Relaxed crystal structures

Sr2RuSi (P4/nmm), relaxed in r2SCAN:
{"group": "P4/nmm", "origin": 2, "cell": {"a": 4.27, "c": 14.307}, "sites": [["Sr", "2c", 0.25, 0.25, 0.8304], ["Sr", "2c", 0.25, 0.25, 0.393], ["Ru", "2a", 0.75, 0.25, 0], ["Si", "2c", 0.25, 0.25, 0.0727]]}

Sr8RuSi (P4/nmm), relaxed in r2SCAN:
{"group": "P4/nmm", "origin": 2, "cell": {"a": 4.286, "c": 51.148}, "sites": [["Sr", "2c", 0.25, 0.25, 0.9528], ["Sr", "2c", 0.25, 0.25, 0.1094], ["Sr", "2c", 0.25, 0.25, 0.8306], ["Sr", "2c", 0.25, 0.25, 0.2295], ["Sr", "2c", 0.25, 0.25, 0.7105], ["Sr", "2c", 0.25, 0.25, 0.3496], ["Sr", "2c", 0.25, 0.25, 0.5903], ["Sr", "2c", 0.25, 0.25, 0.4699], ["Ru", "2a", 0.75, 0.25, 0], ["Si", "2c", 0.25, 0.25, 0.0201]]}

Ba8RuSi (P4/nmm), relaxed in r2SCAN:
{"group": "P4/nmm", "origin": 2, "cell": {"a": 4.307, "c": 59.907}, "sites": [["Ba", "2c", 0.25, 0.25, 0.9558], ["Ba", "2c", 0.25, 0.25, 0.1091], ["Ba", "2c", 0.25, 0.25, 0.8311], ["Ba", "2c", 0.25, 0.25, 0.2294], ["Ba", "2c", 0.25, 0.25, 0.7099], ["Ba", "2c", 0.25, 0.25, 0.3505], ["Ba", "2c", 0.25, 0.25, 0.5894], ["Ba", "2c", 0.25, 0.25, 0.4704], ["Ru", "2a", 0.75, 0.25, 0], ["Si", "2c", 0.25, 0.25, 0.0166]]}
